Relaxed structures: I4/mmm MoSi2(101) on Pnma P2O5(100)

8 cells of MoSi2(101) on 3 of P2O5(100), with [1-1-1] along [011]; the film is strained by +1.2% and −4.8% in the plane and +0.5% along its normal. The learned potential PET-MAD placed the film on the substrate, for up to three pairs of terminations. DFT then relaxed up to 6 Å on each side of the interface, with the rest of the substrate held and the rest of the film rigid, and the same atoms of each slab alone.

The interface (32 Mo, 120 O, 48 P and 64 Si atoms), relaxed in r2SCAN+rVV10:
264
Lattice="4.8876 7.0947 0 -9.7751 7.0947 0 0 0 44.8" pbc="T T F"
O -6.124 6.561 6.655
O -1.236 6.561 6.655
O 3.651 6.561 6.655
P -6.109 5.934 7.949
P -1.222 5.934 7.949
P 3.666 5.934 7.949
O -4.882 4.971 8.23
O -2.437 4.96 8.247
O 0.006 4.971 8.23
O 2.451 4.96 8.247
O -4.882 12.065 8.23
O -2.437 12.054 8.247
O -1.222 2.228 8.355
O -6.11 9.322 8.355
O -1.222 9.322 8.355
P -3.665 4.912 9.238
P 1.223 4.912 9.238
O -6.108 6.874 9.233
O -1.22 6.874 9.233
O 3.667 6.874 9.233
P -3.665 12.006 9.238
P -1.223 1.339 9.491
P -6.11 8.434 9.491
P -1.223 8.434 9.491
O -3.67 3.374 9.589
O 1.217 3.374 9.589
O -3.67 10.468 9.589
O -3.668 5.878 10.312
O 1.219 5.878 10.312
O -3.668 12.973 10.312
O 0.008 1.429 10.481
O -7.342 8.523 10.48
O -4.88 8.523 10.481
O -2.454 8.523 10.48
O 0.008 8.523 10.481
O 2.433 8.523 10.48
P 1.22 2.371 10.799
P -3.667 9.466 10.799
P 1.22 9.466 10.799
O -1.222 4.155 11.15
O -6.11 11.25 11.15
O -1.222 11.25 11.15
O -3.667 2.894 12.156
O 1.221 2.894 12.156
O -3.667 9.989 12.156
P -6.109 4.648 12.518
P -1.221 4.648 12.518
P -6.109 11.743 12.518
O -1.222 1.127 12.949
O -7.324 5.58 12.866
O -4.895 5.58 12.866
O -2.436 5.58 12.866
O -0.007 5.58 12.866
O 2.451 5.58 12.866
O -6.109 8.222 12.949
O -1.222 8.222 12.949
O -4.895 12.675 12.866
O -1.222 3.616 13.697
O -6.109 10.711 13.697
O -1.222 10.711 13.697
P -3.666 5.626 13.846
P 1.222 5.626 13.846
P -3.666 12.721 13.846
P -1.222 2.079 14.03
P -6.109 9.174 14.03
P -1.222 9.174 14.03
O -8.553 7.163 14.179
O -3.666 7.163 14.179
O 1.222 7.163 14.179
O -3.666 4.675 14.927
O 1.222 4.675 14.927
O -3.666 11.77 14.927
O -2.451 2.033 15.01
O 0.007 2.033 15.01
O -7.338 9.127 15.01
O -4.88 9.127 15.01
O -2.451 9.127 15.01
O 0.007 9.127 15.01
P -8.553 8.202 15.351
P -3.666 8.202 15.351
P 1.222 8.202 15.351
O -6.109 6.475 15.679
O -1.222 6.475 15.679
O 3.666 6.475 15.679
O -8.553 7.714 16.72
O -3.666 7.714 16.72
O 1.222 7.714 16.72
P -6.109 5.988 17.049
P -1.222 5.988 17.049
P 3.666 5.988 17.049
O -4.895 5.062 17.389
O -2.437 5.062 17.389
O -0.007 5.062 17.389
O 2.451 5.062 17.389
O -4.895 12.157 17.389
O -2.436 12.157 17.389
O -1.222 2.42 17.472
O -6.109 9.515 17.472
O -1.222 9.515 17.472
O -6.109 7.026 18.22
O -1.222 7.026 18.22
O 3.666 7.026 18.22
P -3.666 5.016 18.369
P 1.222 5.016 18.369
P -3.666 12.111 18.369
P -1.222 1.468 18.553
P -6.109 8.563 18.553
P -1.222 8.563 18.553
O -3.666 3.479 18.702
O 1.222 3.479 18.702
O -3.666 10.574 18.702
O 0.007 1.515 19.534
O -3.666 5.967 19.45
O 1.222 5.967 19.45
O -7.338 8.61 19.534
O -4.88 8.61 19.534
O -2.451 8.61 19.534
O 0.007 8.61 19.534
O 2.437 8.61 19.534
O -3.666 13.062 19.45
P 1.222 2.446 19.881
P -3.666 9.54 19.882
P 1.222 9.54 19.881
O -1.22 4.172 20.2
O -6.111 11.244 20.222
O -1.222 11.244 20.222
O -3.665 2.938 21.251
O 1.219 2.938 21.252
O -3.665 10.033 21.252
P -6.112 4.688 21.575
P -1.225 4.703 21.555
P -6.116 11.78 21.575
O -7.325 5.634 21.877
O -4.905 5.641 21.881
O 2.451 5.639 21.872
O -2.437 5.652 21.859
O -0.015 5.651 21.868
O -4.904 12.726 21.884
O -1.224 1.203 22.052
O -6.112 8.295 22.073
O -1.222 8.301 22.076
O -1.237 3.71 22.771
O -6.131 10.794 22.8
O -1.224 10.798 22.802
P -3.663 5.743 22.852
P 1.217 5.743 22.853
P -3.668 12.831 22.863
P -1.22 2.175 23.123
O -8.555 7.305 23.084
O -3.663 7.312 23.08
O 1.224 7.312 23.078
P -6.112 9.257 23.152
P -1.214 9.261 23.156
O -3.652 4.863 23.996
O 1.209 4.863 23.996
O -3.662 11.952 24.007
O -2.43 2.104 24.135
O 0.019 2.138 24.097
O -4.872 9.213 24.128
O 0.015 9.204 24.143
O -7.316 9.171 24.169
O -2.431 9.185 24.162
P -8.57 8.226 24.384
P -3.667 8.222 24.386
P 1.236 8.223 24.385
O -8.635 7.529 25.641
O -3.696 7.512 25.639
O 1.235 7.522 25.642
Si 0.084 2.519 28.226
Si -1.739 5.177 28.215
Si 2.551 6.043 28.235
Si 0.692 8.74 28.246
Si -5.396 10.478 28.22
Si -1.122 11.374 28.214
Si -7.821 6.92 28.261
Si -3.557 7.837 28.259
Mo -3.699 3.903 29.134
Mo 0.579 4.786 29.137
Mo -5.526 6.558 29.142
Mo -1.251 7.444 29.142
Mo 3.021 8.332 29.139
Mo -7.368 9.221 29.135
Mo -3.091 10.113 29.134
Mo -4.918 12.767 29.141
Si 0.453 0.845 30.061
Si -1.377 3.502 30.059
Si 2.902 4.383 30.064
Si -3.202 6.15 30.073
Si 1.07 7.046 30.061
Si -5.049 8.828 30.073
Si -0.769 9.712 30.07
Si -2.591 12.357 30.076
Si 0.972 3.116 31.028
Si -5.132 4.888 31.034
Si -0.855 5.772 31.031
Si 3.417 6.661 31.028
Si -6.973 7.549 31.028
Si -2.694 8.434 31.029
Si 1.585 9.321 31.028
Si -4.526 11.098 31.031
Mo -0.955 1.847 32.069
Mo -2.786 4.507 32.07
Mo 1.49 5.394 32.071
Mo -4.62 7.168 32.072
Mo -0.344 8.055 32.071
Mo -6.453 9.829 32.069
Mo -2.175 10.715 32.069
Mo -4.009 13.376 32.071
Si -0.441 4.124 33.054
Si -6.551 5.899 33.056
Si -2.274 6.785 33.054
Si 2.002 7.671 33.054
Si -8.385 8.559 33.055
Si -4.107 9.445 33.055
Si 0.17 10.332 33.055
Si -5.94 12.106 33.055
Si -2.36 2.851 34.048
Si 1.917 3.738 34.048
Si -4.193 5.511 34.048
Si 0.084 6.398 34.048
Si 4.36 7.285 34.048
Si -6.026 8.172 34.048
Si -1.749 9.059 34.048
Si -3.582 11.719 34.048
Mo -0.007 2.474 35.018
Mo -1.84 5.134 35.018
Mo 2.436 6.021 35.018
Mo -7.95 6.908 35.018
Mo -3.673 7.795 35.018
Mo 0.604 8.682 35.018
Mo -5.506 10.455 35.018
Mo -1.229 11.342 35.018
Si -3.773 3.863 36.05
Si 0.504 4.749 36.05
Si -5.605 6.523 36.05
Si -1.329 7.41 36.05
Si 2.948 8.297 36.05
Si -7.438 9.184 36.05
Si -3.161 10.07 36.05
Si -4.994 12.731 36.05
Si 0.407 0.814 37.027
Si -1.426 3.475 37.027
Si 2.85 4.362 37.027
Si -3.259 6.135 37.027
Si 1.017 7.022 37.027
Si -5.092 8.796 37.027
Si -0.815 9.683 37.027
Si -2.648 12.343 37.027
Mo 0.9 3.082 37.945
Mo -5.21 4.856 37.945
Mo -0.933 5.743 37.945
Mo 3.344 6.629 37.945
Mo -7.043 7.516 37.945
Mo -2.766 8.403 37.945
Mo 1.511 9.29 37.945
Mo -4.599 11.064 37.945
Si -1.05 1.818 38.877
Si -2.883 4.478 38.877
Si 1.394 5.365 38.877
Si -4.716 7.139 38.877
Si -0.439 8.025 38.877
Si -6.549 9.799 38.877
Si -2.272 10.686 38.877
Si -4.105 13.347 38.877

The strained slab of I4/mmm MoSi2(101) alone (32 Mo and 64 Si atoms), relaxed in r2SCAN+rVV10:
96
Lattice="4.8876 7.0947 0 -9.7751 7.0947 0 0 0 24" pbc="T T F"
Si -0.005 2.454 6.673
Si -1.838 5.114 6.673
Si 2.439 6.001 6.673
Si -7.947 6.888 6.673
Si -3.671 7.775 6.673
Si 0.606 8.662 6.673
Si -5.504 10.435 6.673
Si -1.227 11.322 6.673
Mo -3.802 3.846 7.582
Mo 0.475 4.733 7.582
Mo -5.635 6.507 7.582
Mo -1.358 7.393 7.582
Mo 2.919 8.28 7.582
Mo -7.468 9.167 7.582
Mo -3.191 10.054 7.582
Mo -5.024 12.714 7.582
Si 0.354 0.786 8.511
Si -1.479 3.446 8.511
Si 2.798 4.333 8.511
Si -3.312 6.107 8.511
Si 0.965 6.994 8.511
Si -5.145 8.768 8.511
Si -0.868 9.654 8.511
Si -2.701 12.315 8.511
Si 0.872 3.062 9.475
Si -5.238 4.835 9.475
Si -0.961 5.722 9.475
Si 3.316 6.609 9.475
Si -7.071 7.496 9.475
Si -2.794 8.383 9.475
Si 1.483 9.27 9.475
Si -4.627 11.043 9.475
Mo -1.056 1.794 10.516
Mo -2.889 4.455 10.516
Mo 1.388 5.342 10.516
Mo -4.721 7.115 10.516
Mo -0.445 8.002 10.516
Mo -6.554 9.776 10.516
Mo -2.278 10.663 10.516
Mo -4.111 13.323 10.516
Si -0.543 4.072 11.5
Si -6.652 5.846 11.5
Si -2.376 6.732 11.5
Si 1.901 7.619 11.5
Si -8.485 8.506 11.5
Si -4.208 9.393 11.5
Si 0.068 10.28 11.5
Si -6.041 12.054 11.5
Si -2.46 2.8 12.494
Si 1.816 3.686 12.494
Si -4.293 5.46 12.494
Si -0.016 6.347 12.494
Si 4.26 7.234 12.494
Si -6.126 8.12 12.494
Si -1.849 9.007 12.494
Si -3.682 11.668 12.494
Mo -0.107 2.422 13.464
Mo -1.94 5.083 13.464
Mo 2.336 5.97 13.464
Mo -8.05 6.856 13.464
Mo -3.773 7.743 13.464
Mo 0.503 8.63 13.464
Mo -5.606 10.404 13.464
Mo -1.329 11.291 13.464
Si -3.873 3.811 14.496
Si 0.404 4.698 14.496
Si -5.705 6.472 14.496
Si -1.429 7.359 14.496
Si 2.848 8.245 14.496
Si -7.538 9.132 14.496
Si -3.262 10.019 14.496
Si -5.094 12.68 14.496
Si 0.306 0.763 15.473
Si -1.527 3.423 15.473
Si 2.75 4.31 15.473
Si -3.359 6.084 15.473
Si 0.917 6.971 15.473
Si -5.192 8.745 15.473
Si -0.916 9.631 15.473
Si -2.748 12.292 15.473
Mo 0.8 3.031 16.391
Mo -5.31 4.804 16.391
Mo -1.033 5.691 16.391
Mo 3.243 6.578 16.391
Mo -7.143 7.465 16.391
Mo -2.866 8.352 16.391
Mo 1.411 9.239 16.391
Mo -4.699 11.012 16.391
Si -1.15 1.766 17.323
Si -2.983 4.427 17.323
Si 1.294 5.314 17.323
Si -4.816 7.087 17.323
Si -0.539 7.974 17.323
Si -6.649 9.748 17.323
Si -2.372 10.635 17.323
Si -4.205 13.295 17.323
